Relaxed structures from a DFT study of the reaction GeH3(g) + H* → GeH4(g) (abstraction by a radical) at a surface Si atom on H-covered Si(001)-2×1

They can include metastable forms, forms that only their symmetry keeps from distorting, and reference structures, such as a clean host or a free molecule. Many lattices were held, and may come from another functional. Learned potentials proposed many of the starting structures, and made any amorphous part.

A slab (1 Ge, 51 H and 112 Si atoms, net moment 1 μB), relaxed in r2SCAN+rVV10 with the first 64 atoms held:
164
Lattice="15.3748 0 0 0 15.3748 0 0 0 25" pbc="T T F"
H 1.922 0.789 6
H 5.766 0.789 6
H 9.609 0.789 6
H 13.453 0.789 6
H 1.922 3.055 6
H 5.766 3.055 6
H 9.609 3.055 6
H 13.453 3.055 6
H 1.922 4.633 6
H 5.766 4.633 6
H 9.609 4.633 6
H 13.453 4.633 6
H 1.922 6.899 6
H 5.766 6.899 6
H 9.609 6.899 6
H 13.453 6.899 6
H 1.922 8.476 6
H 5.766 8.476 6
H 9.609 8.476 6
H 13.453 8.476 6
H 1.922 10.742 6
H 5.766 10.742 6
H 9.609 10.742 6
H 13.453 10.742 6
H 1.922 12.32 6
H 5.766 12.32 6
H 9.609 12.32 6
H 13.453 12.32 6
H 1.922 14.586 6
H 5.766 14.586 6
H 9.609 14.586 6
H 13.453 14.586 6
Si 1.922 1.922 6.968
Si 5.766 1.922 6.968
Si 9.609 1.922 6.968
Si 13.453 1.922 6.968
Si 1.922 5.766 6.968
Si 5.766 5.766 6.968
Si 9.609 5.766 6.968
Si 13.453 5.766 6.968
Si 1.922 9.609 6.968
Si 5.766 9.609 6.968
Si 9.609 9.609 6.968
Si 13.453 9.609 6.968
Si 1.922 13.453 6.968
Si 5.766 13.453 6.968
Si 9.609 13.453 6.968
Si 13.453 13.453 6.968
Si 0 1.922 8.327
Si 3.844 1.922 8.327
Si 7.687 1.922 8.327
Si 11.531 1.922 8.327
Si 0 5.766 8.327
Si 3.844 5.766 8.327
Si 7.687 5.766 8.327
Si 11.531 5.766 8.327
Si 0 9.609 8.327
Si 3.844 9.609 8.327
Si 7.687 9.609 8.327
Si 11.531 9.609 8.327
Si 0 13.453 8.327
Si 3.844 13.453 8.327
Si 7.687 13.453 8.327
Si 11.531 13.453 8.327
Si 3.876 0 9.681
Si 7.655 0 9.681
Si 11.565 0 9.681
Si 15.341 0 9.681
Si 3.876 3.843 9.682
Si 7.654 3.844 9.682
Si 11.563 3.843 9.681
Si 15.341 3.843 9.681
Si 3.877 7.688 9.683
Si 7.654 7.688 9.683
Si 11.563 7.688 9.683
Si 15.342 7.688 9.683
Si 3.877 11.531 9.683
Si 7.654 11.531 9.683
Si 11.563 11.531 9.682
Si 15.343 11.531 9.682
Si 1.921 0.001 10.952
Si 9.61 0.001 10.952
Si 1.921 3.843 10.952
Si 9.609 3.843 10.952
Si 1.922 7.69 10.955
Si 9.608 7.689 10.955
Si 1.923 11.529 10.955
Si 9.609 11.53 10.955
Si 5.766 0.001 11.121
Si 13.453 0.001 11.121
Si 5.765 3.844 11.121
Si 13.452 3.842 11.12
Si 5.765 7.69 11.125
Si 13.453 7.687 11.122
Si 5.765 11.528 11.125
Si 13.453 11.532 11.121
Si 1.922 1.922 12.267
Si 9.609 1.922 12.267
Si 1.919 5.765 12.265
Si 9.61 5.765 12.266
Si 1.927 9.609 12.274
Si 9.605 9.61 12.273
Si 1.92 13.454 12.264
Si 9.611 13.454 12.264
Si 5.765 1.922 12.522
Si 13.453 1.922 12.523
Si 5.766 5.765 12.522
Si 13.451 5.763 12.519
Si 5.765 9.609 12.534
Si 13.453 9.611 12.521
Si 5.766 13.454 12.521
Si 13.453 13.454 12.521
Si 0.11 1.922 13.76
Si 3.734 1.922 13.76
Si 7.797 1.922 13.76
Si 11.421 1.922 13.76
Si 0.107 5.763 13.757
Si 3.732 5.763 13.756
Si 7.797 5.764 13.758
Si 11.422 5.764 13.758
Si 0.108 9.611 13.759
Si 3.737 9.61 13.778
Si 7.795 9.612 13.774
Si 11.423 9.611 13.76
Si 0.109 13.454 13.759
Si 3.733 13.456 13.755
Si 7.799 13.456 13.755
Si 11.422 13.455 13.758
Si 0.718 0 14.978
Si 3.126 0 14.977
Si 8.406 0 14.977
Si 10.813 0 14.978
Si 0.717 3.844 14.978
Si 3.125 3.844 14.977
Si 8.405 3.844 14.978
Si 10.813 3.844 14.978
Si 0.709 7.686 14.973
Si 3.114 7.68 14.975
Si 8.413 7.683 14.975
Si 10.82 7.687 14.974
Si 0.715 11.533 14.977
Si 3.122 11.54 14.978
Si 8.411 11.54 14.977
Si 10.817 11.534 14.977
H 0.184 -0.001 16.372
H 11.347 0 16.372
H 0.183 3.845 16.372
H 3.659 3.848 16.371
H 7.871 3.846 16.372
H 11.347 3.845 16.372
H 0.178 7.684 16.368
H 3.626 7.655 16.376
H 7.9 7.659 16.376
H 11.35 7.685 16.37
H 0.183 11.533 16.372
H 11.349 11.535 16.371
H 3.65 11.565 16.373
H 7.888 11.564 16.373
H 3.661 15.373 16.37
H 7.871 15.372 16.371
Ge 5.664 9.241 17.758
H 5.725 7.77 18.172
H 6.949 9.97 18.161
H 4.431 9.924 18.355

A slab (1 Ge, 51 H and 112 Si atoms, net moment 1 μB), relaxed in r2SCAN+rVV10 with the first 64 atoms held:
164
Lattice="15.3748 0 0 0 15.3748 0 0 0 25" pbc="T T F"
H 1.922 0.789 6
H 5.766 0.789 6
H 9.609 0.789 6
H 13.453 0.789 6
H 1.922 3.055 6
H 5.766 3.055 6
H 9.609 3.055 6
H 13.453 3.055 6
H 1.922 4.633 6
H 5.766 4.633 6
H 9.609 4.633 6
H 13.453 4.633 6
H 1.922 6.899 6
H 5.766 6.899 6
H 9.609 6.899 6
H 13.453 6.899 6
H 1.922 8.476 6
H 5.766 8.476 6
H 9.609 8.476 6
H 13.453 8.476 6
H 1.922 10.742 6
H 5.766 10.742 6
H 9.609 10.742 6
H 13.453 10.742 6
H 1.922 12.32 6
H 5.766 12.32 6
H 9.609 12.32 6
H 13.453 12.32 6
H 1.922 14.586 6
H 5.766 14.586 6
H 9.609 14.586 6
H 13.453 14.586 6
Si 1.922 1.922 6.968
Si 5.766 1.922 6.968
Si 9.609 1.922 6.968
Si 13.453 1.922 6.968
Si 1.922 5.766 6.968
Si 5.766 5.766 6.968
Si 9.609 5.766 6.968
Si 13.453 5.766 6.968
Si 1.922 9.609 6.968
Si 5.766 9.609 6.968
Si 9.609 9.609 6.968
Si 13.453 9.609 6.968
Si 1.922 13.453 6.968
Si 5.766 13.453 6.968
Si 9.609 13.453 6.968
Si 13.453 13.453 6.968
Si 0 1.922 8.327
Si 3.844 1.922 8.327
Si 7.687 1.922 8.327
Si 11.531 1.922 8.327
Si 0 5.766 8.327
Si 3.844 5.766 8.327
Si 7.687 5.766 8.327
Si 11.531 5.766 8.327
Si 0 9.609 8.327
Si 3.844 9.609 8.327
Si 7.687 9.609 8.327
Si 11.531 9.609 8.327
Si 0 13.453 8.327
Si 3.844 13.453 8.327
Si 7.687 13.453 8.327
Si 11.531 13.453 8.327
Si 3.876 0 9.682
Si 7.654 0 9.682
Si 11.564 0 9.681
Si 15.342 0 9.681
Si 3.877 3.844 9.682
Si 7.654 3.844 9.682
Si 11.563 3.843 9.681
Si 15.342 3.843 9.681
Si 3.877 7.688 9.683
Si 7.654 7.688 9.683
Si 11.563 7.688 9.682
Si 15.343 7.688 9.682
Si 3.877 11.53 9.683
Si 7.654 11.53 9.683
Si 11.563 11.531 9.682
Si 15.343 11.531 9.682
Si 1.921 0.001 10.953
Si 9.609 0.001 10.953
Si 1.922 3.843 10.952
Si 9.609 3.843 10.953
Si 1.923 7.689 10.956
Si 9.608 7.689 10.955
Si 1.922 11.53 10.955
Si 9.608 11.53 10.955
Si 5.765 0 11.122
Si 13.453 0.001 11.121
Si 5.766 3.844 11.123
Si 13.453 3.842 11.119
Si 5.766 7.689 11.125
Si 13.453 7.687 11.12
Si 5.765 11.528 11.126
Si 13.453 11.532 11.12
Si 1.922 1.922 12.268
Si 9.609 1.922 12.267
Si 1.921 5.764 12.266
Si 9.609 5.765 12.266
Si 1.925 9.609 12.273
Si 9.606 9.609 12.273
Si 1.92 13.454 12.265
Si 9.61 13.454 12.265
Si 5.765 1.922 12.523
Si 13.453 1.922 12.522
Si 5.766 5.767 12.525
Si 13.453 5.763 12.517
Si 5.765 9.608 12.533
Si 13.453 9.611 12.519
Si 5.765 13.453 12.522
Si 13.452 13.454 12.52
Si 0.109 1.921 13.76
Si 3.733 1.922 13.762
Si 7.797 1.921 13.761
Si 11.421 1.922 13.76
Si 0.106 5.762 13.755
Si 3.732 5.764 13.76
Si 7.799 5.764 13.761
Si 11.424 5.763 13.755
Si 0.106 9.61 13.758
Si 3.734 9.609 13.776
Si 7.797 9.609 13.774
Si 11.424 9.611 13.758
Si 0.108 13.454 13.758
Si 3.731 13.455 13.756
Si 7.798 13.454 13.757
Si 11.422 13.454 13.758
Si 0.717 0 14.977
Si 3.124 -0.001 14.978
Si 8.406 -0.001 14.978
Si 10.814 0 14.977
Si 0.716 3.843 14.977
Si 3.124 3.844 14.979
Si 8.407 3.843 14.978
Si 10.815 3.844 14.977
Si 0.705 7.684 14.972
Si 3.109 7.68 14.977
Si 8.421 7.681 14.978
Si 10.825 7.685 14.973
Si 0.713 11.532 14.975
Si 3.119 11.538 14.979
Si 8.41 11.537 14.98
Si 10.817 11.533 14.976
H 5.757 9.577 16.177
H 0.182 -0.001 16.371
H 11.348 0 16.371
H 0.181 3.845 16.371
H 3.657 3.846 16.373
H 7.875 3.844 16.373
H 11.349 3.846 16.37
H 0.173 7.681 16.367
H 3.626 7.656 16.38
H 7.908 7.659 16.381
H 11.357 7.683 16.367
H 0.178 11.533 16.369
H 11.352 11.534 16.369
H 3.645 11.561 16.375
H 7.88 11.555 16.375
H 3.658 15.372 16.372
H 7.872 15.372 16.372
Ge 5.733 9.212 17.667
H 4.465 9.751 18.334
H 6.997 9.713 18.37

A slab (1 Ge, 51 H and 112 Si atoms, net moment 1 μB), relaxed in r2SCAN+rVV10 with the first 64 atoms held:
164
Lattice="15.3748 0 0 0 15.3748 0 0 0 25" pbc="T T F"
H 1.922 0.789 6
H 5.766 0.789 6
H 9.609 0.789 6
H 13.453 0.789 6
H 1.922 3.055 6
H 5.766 3.055 6
H 9.609 3.055 6
H 13.453 3.055 6
H 1.922 4.633 6
H 5.766 4.633 6
H 9.609 4.633 6
H 13.453 4.633 6
H 1.922 6.899 6
H 5.766 6.899 6
H 9.609 6.899 6
H 13.453 6.899 6
H 1.922 8.476 6
H 5.766 8.476 6
H 9.609 8.476 6
H 13.453 8.476 6
H 1.922 10.742 6
H 5.766 10.742 6
H 9.609 10.742 6
H 13.453 10.742 6
H 1.922 12.32 6
H 5.766 12.32 6
H 9.609 12.32 6
H 13.453 12.32 6
H 1.922 14.586 6
H 5.766 14.586 6
H 9.609 14.586 6
H 13.453 14.586 6
Si 1.922 1.922 6.968
Si 5.766 1.922 6.968
Si 9.609 1.922 6.968
Si 13.453 1.922 6.968
Si 1.922 5.766 6.968
Si 5.766 5.766 6.968
Si 9.609 5.766 6.968
Si 13.453 5.766 6.968
Si 1.922 9.609 6.968
Si 5.766 9.609 6.968
Si 9.609 9.609 6.968
Si 13.453 9.609 6.968
Si 1.922 13.453 6.968
Si 5.766 13.453 6.968
Si 9.609 13.453 6.968
Si 13.453 13.453 6.968
Si 0 1.922 8.327
Si 3.844 1.922 8.327
Si 7.687 1.922 8.327
Si 11.531 1.922 8.327
Si 0 5.766 8.327
Si 3.844 5.766 8.327
Si 7.687 5.766 8.327
Si 11.531 5.766 8.327
Si 0 9.609 8.327
Si 3.844 9.609 8.327
Si 7.687 9.609 8.327
Si 11.531 9.609 8.327
Si 0 13.453 8.327
Si 3.844 13.453 8.327
Si 7.687 13.453 8.327
Si 11.531 13.453 8.327
Si 3.876 0 9.682
Si 7.654 0 9.682
Si 11.563 0 9.682
Si 15.341 0 9.681
Si 3.876 3.843 9.682
Si 7.656 3.844 9.683
Si 11.565 3.843 9.681
Si 15.343 3.843 9.681
Si 3.877 7.687 9.682
Si 7.655 7.688 9.683
Si 11.561 7.687 9.684
Si 15.342 7.688 9.683
Si 3.877 11.531 9.682
Si 7.656 11.531 9.683
Si 11.565 11.531 9.681
Si 15.343 11.531 9.681
Si 1.921 0.002 10.952
Si 1.922 3.845 10.954
Si 9.611 3.842 10.954
Si 1.922 7.689 10.955
Si 9.607 7.687 10.959
Si 1.922 11.531 10.954
Si 9.61 11.531 10.955
Si 9.608 15.373 10.953
Si 5.765 0 11.121
Si 13.452 0.001 11.121
Si 5.766 3.843 11.121
Si 13.455 3.843 11.12
Si 5.765 7.688 11.122
Si 13.452 7.687 11.122
Si 5.766 11.532 11.122
Si 13.454 11.532 11.12
Si 1.921 1.923 12.267
Si 9.609 1.92 12.266
Si 1.922 5.767 12.268
Si 9.611 5.765 12.272
Si 1.925 9.61 12.271
Si 9.611 9.608 12.274
Si 1.918 13.455 12.265
Si 9.607 13.452 12.268
Si 5.765 1.921 12.522
Si 13.452 1.922 12.522
Si 5.762 5.765 12.52
Si 13.455 5.763 12.521
Si 5.762 9.61 12.524
Si 13.455 9.612 12.52
Si 5.764 13.453 12.522
Si 13.45 13.454 12.521
Si 0.109 1.923 13.76
Si 3.733 1.923 13.76
Si 7.797 1.919 13.759
Si 11.42 1.921 13.759
Si 0.11 5.766 13.76
Si 3.733 5.767 13.762
Si 7.788 5.756 13.759
Si 11.427 5.761 13.761
Si 0.11 9.61 13.759
Si 3.736 9.613 13.77
Si 7.789 9.613 13.763
Si 11.428 9.613 13.761
Si 0.106 13.456 13.757
Si 3.731 13.456 13.756
Si 7.795 13.452 13.762
Si 11.419 13.453 13.76
Si 8.432 7.683 14.922
Si 0.716 0.001 14.977
Si 3.124 0.001 14.977
Si 8.405 -0.001 14.978
Si 10.812 0 14.978
Si 0.718 3.844 14.978
Si 3.125 3.844 14.978
Si 8.405 3.838 14.979
Si 10.813 3.841 14.978
Si 0.717 7.689 14.979
Si 3.126 7.688 14.982
Si 10.826 7.686 14.973
Si 0.712 11.534 14.974
Si 3.118 11.539 14.976
Si 8.406 11.532 14.982
Si 10.814 11.532 14.979
H 0.182 0 16.371
H 7.871 0 16.372
H 11.346 -0.001 16.372
H 0.184 3.844 16.372
H 3.659 3.844 16.373
H 7.871 3.837 16.373
H 11.346 3.839 16.373
H 0.183 7.688 16.373
H 3.656 7.681 16.378
H 11.352 7.687 16.369
H 0.18 11.534 16.369
H 7.876 11.534 16.378
H 11.347 11.535 16.374
H 3.637 11.558 16.374
H 3.658 15.373 16.371
H 6.934 8.323 17.231
H 5.297 10.179 17.451
Ge 6.151 9.184 18.226
H 5.253 8.296 19.078
H 7.128 9.937 19.12

A slab (1 Ge, 51 H and 112 Si atoms, net moment 1 μB), relaxed in r2SCAN+rVV10 with the first 64 atoms held:
164
Lattice="15.3748 0 0 0 15.3748 0 0 0 25" pbc="T T F"
H 1.922 0.789 6
H 5.766 0.789 6
H 9.609 0.789 6
H 13.453 0.789 6
H 1.922 3.055 6
H 5.766 3.055 6
H 9.609 3.055 6
H 13.453 3.055 6
H 1.922 4.633 6
H 5.766 4.633 6
H 9.609 4.633 6
H 13.453 4.633 6
H 1.922 6.899 6
H 5.766 6.899 6
H 9.609 6.899 6
H 13.453 6.899 6
H 1.922 8.476 6
H 5.766 8.476 6
H 9.609 8.476 6
H 13.453 8.476 6
H 1.922 10.742 6
H 5.766 10.742 6
H 9.609 10.742 6
H 13.453 10.742 6
H 1.922 12.32 6
H 5.766 12.32 6
H 9.609 12.32 6
H 13.453 12.32 6
H 1.922 14.586 6
H 5.766 14.586 6
H 9.609 14.586 6
H 13.453 14.586 6
Si 1.922 1.922 6.968
Si 5.766 1.922 6.968
Si 9.609 1.922 6.968
Si 13.453 1.922 6.968
Si 1.922 5.766 6.968
Si 5.766 5.766 6.968
Si 9.609 5.766 6.968
Si 13.453 5.766 6.968
Si 1.922 9.609 6.968
Si 5.766 9.609 6.968
Si 9.609 9.609 6.968
Si 13.453 9.609 6.968
Si 1.922 13.453 6.968
Si 5.766 13.453 6.968
Si 9.609 13.453 6.968
Si 13.453 13.453 6.968
Si 0 1.922 8.327
Si 3.844 1.922 8.327
Si 7.687 1.922 8.327
Si 11.531 1.922 8.327
Si 0 5.766 8.327
Si 3.844 5.766 8.327
Si 7.687 5.766 8.327
Si 11.531 5.766 8.327
Si 0 9.609 8.327
Si 3.844 9.609 8.327
Si 7.687 9.609 8.327
Si 11.531 9.609 8.327
Si 0 13.453 8.327
Si 3.844 13.453 8.327
Si 7.687 13.453 8.327
Si 11.531 13.453 8.327
Si 3.877 0 9.682
Si 7.654 0 9.682
Si 11.565 0 9.681
Si 15.342 0 9.682
Si 3.877 3.844 9.682
Si 7.655 3.844 9.683
Si 11.565 3.843 9.681
Si 15.344 3.843 9.681
Si 3.876 7.687 9.682
Si 7.654 7.687 9.683
Si 11.561 7.687 9.684
Si 15.342 7.687 9.682
Si 3.877 11.531 9.682
Si 7.655 11.531 9.683
Si 11.564 11.531 9.681
Si 15.343 11.532 9.681
Si 1.922 0.001 10.954
Si 9.61 -0.001 10.952
Si 1.923 3.844 10.954
Si 9.611 3.842 10.953
Si 1.922 7.687 10.955
Si 9.606 7.686 10.959
Si 1.922 11.532 10.953
Si 9.61 11.531 10.954
Si 5.765 0 11.122
Si 13.453 0 11.121
Si 5.765 3.844 11.124
Si 13.454 3.841 11.118
Si 5.765 7.686 11.123
Si 13.452 7.687 11.121
Si 5.765 11.532 11.122
Si 13.454 11.534 11.118
Si 1.923 1.922 12.268
Si 9.611 1.919 12.265
Si 1.924 5.765 12.27
Si 9.611 5.764 12.272
Si 1.92 9.61 12.267
Si 9.61 9.607 12.273
Si 1.922 13.453 12.268
Si 9.609 13.453 12.266
Si 5.765 1.922 12.524
Si 13.454 1.921 12.521
Si 5.761 5.766 12.527
Si 13.454 5.762 12.518
Si 5.76 9.608 12.522
Si 13.453 9.614 12.517
Si 5.765 13.453 12.523
Si 13.452 13.453 12.522
Si 0.11 1.922 13.76
Si 3.734 1.923 13.763
Si 7.799 1.92 13.757
Si 11.423 1.92 13.758
Si 0.107 5.763 13.756
Si 3.733 5.767 13.771
Si 7.791 5.757 13.763
Si 11.428 5.76 13.76
Si 0.105 9.613 13.756
Si 3.73 9.611 13.762
Si 7.788 9.615 13.762
Si 11.428 9.614 13.76
Si 0.109 13.454 13.76
Si 3.733 13.454 13.761
Si 7.798 13.454 13.759
Si 11.421 13.453 13.759
Si 8.439 7.687 14.919
Si 0.717 0 14.978
Si 3.124 0.001 14.979
Si 8.407 0 14.977
Si 10.814 0 14.977
Si 0.715 3.844 14.978
Si 3.123 3.843 14.983
Si 8.409 3.836 14.979
Si 10.815 3.84 14.977
Si 0.703 7.689 14.969
Si 3.107 7.691 14.976
Si 10.83 7.687 14.972
Si 0.716 11.532 14.977
Si 3.123 11.532 14.98
Si 8.405 11.534 14.98
Si 10.813 11.533 14.979
H 5.793 5.928 16.344
H 0.183 0 16.372
H 3.657 0 16.373
H 7.872 0.001 16.371
H 11.348 0 16.371
H 0.179 3.844 16.371
H 3.651 3.839 16.379
H 7.878 3.824 16.373
H 11.348 3.839 16.372
H 0.172 7.689 16.364
H 3.604 7.705 16.382
H 11.356 7.687 16.368
H 0.181 11.53 16.371
H 3.656 11.531 16.374
H 7.872 11.534 16.374
H 11.346 11.534 16.373
H 6.102 8.113 17.496
Ge 6.108 6.6 17.677
H 7.484 6.147 18.152
H 5.049 6.202 18.7

A slab (1 Ge, 51 H and 112 Si atoms, net moment 1 μB), relaxed in r2SCAN+rVV10 with the first 64 atoms held:
164
Lattice="15.3748 0 0 0 15.3748 0 0 0 25" pbc="T T F"
H 1.922 0.789 6
H 5.766 0.789 6
H 9.609 0.789 6
H 13.453 0.789 6
H 1.922 3.055 6
H 5.766 3.055 6
H 9.609 3.055 6
H 13.453 3.055 6
H 1.922 4.633 6
H 5.766 4.633 6
H 9.609 4.633 6
H 13.453 4.633 6
H 1.922 6.899 6
H 5.766 6.899 6
H 9.609 6.899 6
H 13.453 6.899 6
H 1.922 8.476 6
H 5.766 8.476 6
H 9.609 8.476 6
H 13.453 8.476 6
H 1.922 10.742 6
H 5.766 10.742 6
H 9.609 10.742 6
H 13.453 10.742 6
H 1.922 12.32 6
H 5.766 12.32 6
H 9.609 12.32 6
H 13.453 12.32 6
H 1.922 14.586 6
H 5.766 14.586 6
H 9.609 14.586 6
H 13.453 14.586 6
Si 1.922 1.922 6.968
Si 5.766 1.922 6.968
Si 9.609 1.922 6.968
Si 13.453 1.922 6.968
Si 1.922 5.766 6.968
Si 5.766 5.766 6.968
Si 9.609 5.766 6.968
Si 13.453 5.766 6.968
Si 1.922 9.609 6.968
Si 5.766 9.609 6.968
Si 9.609 9.609 6.968
Si 13.453 9.609 6.968
Si 1.922 13.453 6.968
Si 5.766 13.453 6.968
Si 9.609 13.453 6.968
Si 13.453 13.453 6.968
Si 0 1.922 8.327
Si 3.844 1.922 8.327
Si 7.687 1.922 8.327
Si 11.531 1.922 8.327
Si 0 5.766 8.327
Si 3.844 5.766 8.327
Si 7.687 5.766 8.327
Si 11.531 5.766 8.327
Si 0 9.609 8.327
Si 3.844 9.609 8.327
Si 7.687 9.609 8.327
Si 11.531 9.609 8.327
Si 0 13.453 8.327
Si 3.844 13.453 8.327
Si 7.687 13.453 8.327
Si 11.531 13.453 8.327
Si 3.876 0 9.681
Si 7.655 0 9.681
Si 11.565 0.001 9.68
Si 15.342 0 9.682
Si 3.876 3.843 9.681
Si 7.656 3.844 9.683
Si 11.565 3.843 9.681
Si 15.342 3.843 9.681
Si 3.876 7.688 9.682
Si 7.654 7.688 9.683
Si 11.56 7.688 9.686
Si 15.34 7.688 9.683
Si 3.877 11.531 9.682
Si 7.656 11.531 9.683
Si 11.564 11.53 9.682
Si 15.342 11.531 9.682
Si 1.922 0 10.953
Si 9.611 0.002 10.95
Si 1.922 3.844 10.953
Si 9.611 3.844 10.954
Si 1.92 7.687 10.953
Si 9.605 7.69 10.962
Si 1.922 11.531 10.953
Si 9.61 11.53 10.956
Si 5.765 0.001 11.12
Si 13.453 0 11.122
Si 5.765 3.842 11.12
Si 13.454 3.843 11.121
Si 5.765 7.688 11.122
Si 13.45 7.688 11.124
Si 5.766 11.531 11.121
Si 13.453 11.531 11.122
Si 1.922 1.922 12.267
Si 9.61 1.922 12.266
Si 1.92 5.765 12.267
Si 9.61 5.766 12.273
Si 1.92 9.609 12.267
Si 9.606 9.61 12.28
Si 1.922 13.453 12.267
Si 9.613 13.456 12.261
Si 5.766 1.921 12.522
Si 13.453 1.922 12.523
Si 5.759 5.764 12.518
Si 13.453 5.763 12.522
Si 5.762 9.61 12.523
Si 13.451 9.612 12.525
Si 5.764 13.454 12.519
Si 13.452 13.453 12.523
Si 7.799 13.457 13.747
Si 0.11 1.922 13.76
Si 3.734 1.922 13.76
Si 7.798 1.919 13.759
Si 11.421 1.921 13.76
Si 0.109 5.765 13.761
Si 3.731 5.765 13.76
Si 7.784 5.755 13.758
Si 11.425 5.762 13.763
Si 0.109 9.61 13.761
Si 3.731 9.609 13.76
Si 7.784 9.614 13.774
Si 11.422 9.612 13.769
Si 0.11 13.454 13.759
Si 3.735 13.453 13.76
Si 11.42 13.453 13.76
Si 8.42 7.678 14.931
Si 0.718 0 14.977
Si 3.126 0 14.977
Si 10.812 0 14.978
Si 0.718 3.843 14.978
Si 3.126 3.843 14.978
Si 8.404 3.839 14.978
Si 10.812 3.841 14.979
Si 0.718 7.687 14.978
Si 3.125 7.687 14.978
Si 10.816 7.684 14.98
Si 0.718 11.532 14.977
Si 3.126 11.531 14.977
Si 8.401 11.545 14.976
Si 10.809 11.535 14.984
Si 8.405 15.372 14.975
H 0.185 0 16.371
H 3.66 0 16.371
H 11.345 0 16.372
H 0.185 3.842 16.372
H 3.66 3.844 16.371
H 7.87 3.837 16.372
H 11.343 3.84 16.374
H 0.184 7.686 16.372
H 3.66 7.688 16.372
H 11.341 7.682 16.376
H 0.185 11.533 16.372
H 3.66 11.531 16.371
H 11.339 11.542 16.379
H 7.854 11.588 16.364
H 7.868 15.366 16.367
H 9.227 9.474 17.554
H 6.755 9.242 17.669
Ge 8.038 9.279 18.488
H 8.203 7.966 19.243
H 7.982 10.439 19.475
